Relaxed point defects in OAl2Si34C35 (Pmm2)

Each is one defect in a periodic cell, named by the atoms that it adds and removes. Nearby atoms may have rearranged, and its site needn't be the most stable one. Unless it was free, the lattice is the bulk crystal's, which may come from another functional.

Si in place of one O atom (Al2C35Si35, charge +1, atomic moments summing to 0.5 μB), loosely relaxed in r2SCAN:
72
Lattice="0 0 8.731 9.2519 0 0 0 9.2594 0" pbc="T T T"
Si 4.613 0 1.086
Si 1.537 3.097 1.086
Si 4.618 3.09 1.066
Si 7.7 3.104 1.089
Si 1.54 6.157 1.089
Si 4.618 6.171 1.064
Si 7.698 6.156 1.094
Al 1.684 9.25 1.235
Al 7.282 9.248 1.592
C 4.62 4.633 2.149
C 4.624 1.548 2.167
C 1.517 1.633 2.227
C 1.538 4.628 2.164
C 7.703 4.629 2.169
C 1.52 7.619 2.232
C 4.625 7.71 2.168
C 7.692 1.691 2.295
C 7.684 7.56 2.307
Si 3.082 4.629 3.241
Si 6.149 4.632 3.239
Si 0 1.586 3.298
Si 3.071 1.56 3.275
Si 6.125 1.612 3.32
Si 0.001 4.629 3.252
Si 6.127 7.644 3.325
Si 3.07 7.696 3.276
Si 9.249 7.673 3.3
C 6.151 0 4.335
C 9.247 0.001 4.343
C 3.094 3.107 4.348
C 3.071 9.258 4.348
C 0.003 3.122 4.378
C 6.123 3.14 4.366
C 0.003 6.14 4.381
C 6.125 6.127 4.38
C 3.095 6.153 4.351
Si 1.527 0.003 5.434
Si 4.611 0.002 5.439
Si 7.706 0.01 5.404
Si 1.559 3.118 5.424
Si 7.684 3.14 5.399
Si 1.557 6.137 5.425
Si 7.693 6.126 5.411
Si 4.609 3.114 5.458
Si 4.609 6.143 5.463
C 7.665 1.598 6.437
C 1.561 1.568 6.5
C 4.619 1.556 6.514
C 1.545 4.629 6.549
C 7.699 4.633 6.542
C 1.562 7.696 6.505
C 4.622 7.704 6.514
C 7.678 7.688 6.459
C 4.609 4.629 6.568
Si 9.236 1.776 7.473
Si 0 7.473 7.485
Si 3.09 1.559 7.614
Si 6.169 1.59 7.578
Si 3.074 4.628 7.646
Si 6.161 4.63 7.634
Si 9.246 4.627 7.629
Si 3.095 7.701 7.614
Si 6.168 7.676 7.584
C 3.153 0 8.646
C 6.27 0.004 8.608
Si 8.784 0.02 8.617
C 3.074 3.081 8.722
C 6.167 3.084 8.717
C 9.244 3.14 8.723
C 9.246 6.119 8.726
C 3.074 6.179 8.72
C 6.168 6.179 8.717

Si in place of one O atom (Al2C35Si35, charge -1, atomic moments summing to 0.5 μB), loosely relaxed in r2SCAN:
72
Lattice="0 0 8.731 9.2519 0 0 0 9.2594 0" pbc="T T T"
C 3.074 3.079 0.001
C 6.17 3.079 0.001
C 3.074 6.185 0.001
C 6.17 6.185 0.001
Si 4.622 0.002 1.061
Si 1.537 3.086 1.106
Si 4.622 3.08 1.08
Si 7.707 3.086 1.106
Si 1.537 6.178 1.106
Si 4.622 6.183 1.08
Si 7.707 6.178 1.106
Al 1.761 0.002 1.336
Al 7.484 0.002 1.335
C 4.622 1.545 2.182
C 1.539 4.632 2.173
C 4.623 4.631 2.15
C 7.707 4.632 2.172
C 4.622 7.719 2.182
C 1.556 1.661 2.294
C 7.687 1.662 2.296
C 1.555 7.602 2.295
C 7.688 7.602 2.296
Si 3.093 4.632 3.249
Si 6.153 4.632 3.249
Si 3.092 1.585 3.306
Si 6.151 1.586 3.306
Si 9.247 1.582 3.303
Si 9.249 4.633 3.266
Si 3.093 7.678 3.306
Si 6.151 7.679 3.306
Si 9.247 7.682 3.304
C 3.09 0.002 4.36
C 6.154 0.002 4.36
C 9.248 0.003 4.364
C 3.115 3.129 4.37
C 6.13 3.13 4.371
C 9.249 3.122 4.389
C 3.116 6.134 4.369
C 6.129 6.135 4.37
C 9.248 6.142 4.391
Si 1.541 0.002 5.437
Si 7.703 0.002 5.437
Si 1.566 3.125 5.424
Si 7.679 3.125 5.425
Si 1.566 6.139 5.425
Si 7.679 6.139 5.426
Si 4.622 0.002 5.457
Si 4.623 3.118 5.473
Si 4.623 6.146 5.473
C 1.58 1.589 6.472
C 4.622 1.564 6.526
C 7.663 1.589 6.473
C 1.581 7.674 6.472
C 4.622 7.7 6.525
C 7.663 7.675 6.474
C 1.548 4.632 6.557
C 4.623 4.632 6.588
C 7.697 4.632 6.557
Si 9.248 1.742 7.471
Si 9.25 7.521 7.47
Si 3.084 1.549 7.621
Si 6.159 1.548 7.622
Si 9.248 4.632 7.647
Si 3.084 7.715 7.621
Si 6.16 7.715 7.622
Si 3.077 4.632 7.658
Si 6.168 4.632 7.658
C 3.135 0.002 8.662
C 6.108 0.002 8.662
Si 9.247 0.001 8.682
C 9.248 3.132 8.728
C 9.248 6.132 8.728

Si in place of one Al atom (Al3C70O2Si69, charge +1), loosely relaxed in r2SCAN:
144
Lattice="-9.2519 0 8.731 9.2519 0 8.731 0 9.2594 8.731" pbc="T T T"
Si -0.016 1.551 3.287
C -3.085 0 4.366
C -0.004 0 4.369
C 3.083 0 4.367
C 0.008 3.087 4.382
Si -4.633 0 5.45
Si -1.55 0 5.449
Si 1.539 0 5.449
Si 4.635 0 5.458
Si -1.546 3.091 5.458
Si 1.544 3.09 5.461
C -4.637 1.551 6.535
C 4.628 1.558 6.528
C -1.547 1.53 6.562
C 1.541 1.53 6.56
C -1.544 4.624 6.562
C 1.548 4.624 6.563
Si -3.111 1.542 7.643
Si 3.106 1.537 7.642
Si 6.15 1.54 7.643
Si -6.158 1.556 7.638
Si -0.002 1.603 7.579
Si 0 4.619 7.635
Si 3.092 4.621 7.649
Si 0.01 7.629 7.569
Si -3.091 4.63 7.65
O -0.007 0 8.597
O -9.171 0.006 8.663
C -6.189 0 8.721
C -3.151 0 8.672
C 3.131 0 8.674
C 6.132 0 8.672
C -6.165 3.087 8.734
C -3.087 3.085 8.735
C -0.002 3.06 8.741
C 3.087 3.083 8.736
C 6.169 3.084 8.734
C -3.083 6.175 8.734
C 0.001 6.191 8.74
C 3.086 6.173 8.734
Si -4.617 0 9.82
Si 4.628 0 9.8
Si -4.621 3.088 9.83
Si -1.553 3.085 9.843
Si 1.552 3.09 9.839
Si 4.628 3.083 9.829
Si -1.555 6.172 9.843
Si 1.553 6.174 9.823
Si -7.619 0.001 9.876
Al -1.603 0 9.856
Al 1.597 0 9.857
Al 7.651 0 9.868
C -7.728 1.533 10.9
C -4.622 1.541 10.918
C 4.626 1.541 10.914
C -4.625 4.628 10.921
C -1.539 4.63 10.911
C 1.537 4.65 10.91
C 4.627 4.631 10.921
C 1.523 7.727 10.9
C -1.523 1.604 10.951
C 1.524 1.612 10.951
C 7.725 1.605 10.954
C -1.526 7.654 10.954
Si -6.158 1.539 12.009
Si -3.064 1.551 12.009
Si 0.002 1.568 12.015
Si 3.074 1.553 12.001
Si 6.17 1.551 12.007
Si -6.171 4.625 12.003
Si -3.079 4.63 12.01
Si -0.003 4.634 12.01
Si 3.081 4.634 12.003
Si 6.173 4.629 12.01
Si -3.081 7.708 12.007
Si -0.016 7.708 12.018
Si 3.094 7.721 12.009
C -3.075 0 13.098
C 0.003 0 13.094
C 3.079 0 13.09
C -6.175 3.081 13.094
C -3.08 3.09 13.108
C 0.001 3.103 13.123
C 3.084 3.096 13.101
C 6.163 3.088 13.109
C -6.168 6.163 13.101
C -3.089 6.171 13.109
C 0.008 6.172 13.113
C 3.077 6.179 13.094
C 6.171 6.17 13.108
Si -1.532 0 14.175
Si 1.541 0 14.167
Si -4.624 3.089 14.185
Si -1.539 3.101 14.195
Si 1.545 3.107 14.186
Si 4.619 3.098 14.191
Si -7.706 6.152 14.185
Si -4.632 6.162 14.191
Si -1.546 6.169 14.189
Si 1.544 6.169 14.192
Si 4.628 6.171 14.185
Si 7.712 6.158 14.194
C -1.534 1.528 15.297
C 1.545 1.536 15.285
C -4.628 4.625 15.284
C -1.544 4.635 15.294
C 1.548 4.636 15.294
C 4.623 4.635 15.284
C -7.707 7.723 15.285
C -4.637 7.708 15.266
C -1.546 7.729 15.293
C 1.541 7.729 15.291
C 4.628 7.702 15.259
C 7.718 7.731 15.296
Si 0.011 1.624 16.306
Si -0.002 7.656 16.31
Si -3.091 4.629 16.382
Si 0 4.639 16.367
Si 3.091 4.639 16.38
Si -6.158 7.703 16.369
Si -3.111 7.717 16.374
Si 3.106 7.722 16.373
Si 6.15 7.719 16.374
C 0.001 3.069 17.471
C -3.087 6.174 17.466
C -0.002 6.199 17.472
C 3.087 6.176 17.467
Si -1.555 3.087 18.574
Si 1.553 3.086 18.554
Si -4.621 6.172 18.561
Si -1.553 6.175 18.574
Si 1.552 6.17 18.57
Si 4.628 6.176 18.56
C -1.539 4.629 19.642
C 1.537 4.61 19.641
C -4.622 7.719 19.649
C 4.627 7.718 19.645
C 1.524 7.648 19.682
C -1.522 7.655 19.682
Si -0.003 4.626 20.741
Si -3.064 7.709 20.74
Si 0.002 7.692 20.746
Si 3.075 7.707 20.732
C 0.001 6.156 21.853

Al in place of one Si atom (Al5C70O2Si67, charge -1), relaxed in r2SCAN:
144
Lattice="-9.2519 0 8.731 9.2519 0 8.731 0 9.2594 8.731" pbc="T T T"
Si 0 1.567 3.296
C 0 0.004 4.373
C 0 3.096 4.401
Si -4.631 0.002 5.447
Si -1.554 0.014 5.447
Si 1.554 0.015 5.447
Si 4.631 0.002 5.447
Si -1.557 3.081 5.468
Si 1.556 3.08 5.468
C -1.616 1.532 6.512
C 1.615 1.532 6.512
C -4.648 1.559 6.524
C 4.648 1.558 6.524
C -1.548 4.629 6.569
C 1.548 4.629 6.569
Si -6.154 1.539 7.637
Si -3.107 1.539 7.621
Si 3.106 1.539 7.621
Si 6.153 1.539 7.637
Al 0 1.581 7.6
Si 0 7.658 7.577
Si -3.087 4.627 7.654
Si 0 4.628 7.658
Si 3.086 4.627 7.654
C -6.127 0.001 8.673
C -3.129 0 8.669
C 3.128 0.001 8.669
C 6.127 0.001 8.672
C -6.167 3.081 8.736
C -3.084 3.084 8.734
C 3.083 3.084 8.734
C 6.167 3.081 8.736
C -3.084 6.179 8.735
C 0 6.22 8.743
C 3.083 6.179 8.735
C 0 3.142 8.791
Si -4.621 0 9.794
Si 4.621 0 9.793
Si -4.618 3.083 9.825
Si -1.537 3.101 9.841
Si 1.537 3.101 9.84
Si 4.618 3.083 9.825
Si -1.549 6.182 9.847
Si 1.549 6.182 9.847
Al -7.654 0.001 9.862
Al 7.654 0.001 9.862
C -4.622 1.54 10.91
C 4.621 1.54 10.91
C -1.52 1.603 10.943
C 1.519 1.603 10.943
C -4.622 4.633 10.917
C -1.546 4.642 10.923
C 1.546 4.642 10.923
C 4.621 4.633 10.917
C -7.728 1.605 10.956
C 7.727 1.604 10.956
C -1.524 7.66 10.959
C 1.524 7.66 10.96
Si -6.171 1.551 12.003
Si -3.067 1.55 11.995
Si 0 1.565 12.009
Si 3.066 1.55 11.994
Si 6.17 1.551 12.004
Si -6.167 4.628 12.004
Si -3.077 4.637 12.01
Si 0 4.638 12.014
Si 3.077 4.637 12.01
Si 6.167 4.628 12.004
Si -3.081 7.71 12.002
Si 0 7.703 12.028
Si 3.081 7.71 12.002
C -6.157 3.099 13.095
C -3.08 3.092 13.1
C 0 3.1 13.121
C 3.08 3.092 13.1
C 6.156 3.099 13.095
C -6.166 6.165 13.106
C -3.087 6.172 13.11
C 0 6.165 13.131
C 3.087 6.172 13.11
C 6.166 6.165 13.106
C -3.092 9.252 13.083
C 3.092 9.252 13.082
Si -4.621 3.093 14.185
Si -1.543 3.098 14.189
Si 1.543 3.098 14.189
Si 4.621 3.093 14.185
Si -7.707 6.153 14.196
Si -4.627 6.164 14.191
Si -1.545 6.169 14.198
Si 1.544 6.169 14.198
Si 4.627 6.164 14.191
Si 7.707 6.153 14.196
C -1.537 1.532 15.285
C 1.536 1.531 15.285
C -4.625 4.629 15.289
C -1.546 4.627 15.297
C 1.546 4.627 15.297
C 4.624 4.629 15.289
C -7.711 7.728 15.287
C -4.629 7.702 15.257
C -1.541 7.727 15.293
C 1.541 7.727 15.293
C 4.628 7.702 15.257
C 7.711 7.728 15.287
Si 0 1.605 16.304
Si 0 7.654 16.328
Si -3.09 4.627 16.385
Si 0 4.623 16.374
Si 3.09 4.627 16.385
Si -6.149 7.722 16.371
Si -3.103 7.722 16.371
Si 3.102 7.722 16.371
Si 6.149 7.722 16.371
O 0 0.007 17.327
O 0 9.154 17.383
C 0 3.054 17.473
C -3.085 6.173 17.466
C 0 6.179 17.471
C 3.084 6.173 17.466
Si -1.553 3.081 18.576
Si 1.553 3.081 18.576
Si -4.627 6.176 18.557
Si -1.549 6.168 18.575
Si 1.549 6.169 18.575
Si 4.626 6.176 18.557
Al -1.585 9.248 18.577
Al 1.584 9.248 18.577
C -1.538 4.625 19.644
C 1.538 4.625 19.644
C -4.622 7.716 19.641
C 4.622 7.716 19.641
C -1.526 7.647 19.686
C 1.526 7.647 19.687
Si -3.072 7.704 20.734
Si 0 7.686 20.748
Si 3.072 7.704 20.734
Si 0 4.621 20.752
C -3.075 9.258 21.819
C 0 9.257 21.823
C 3.075 9.258 21.819
C 0 6.157 21.859
Si -1.539 9.258 22.9
Si 1.539 9.258 22.9
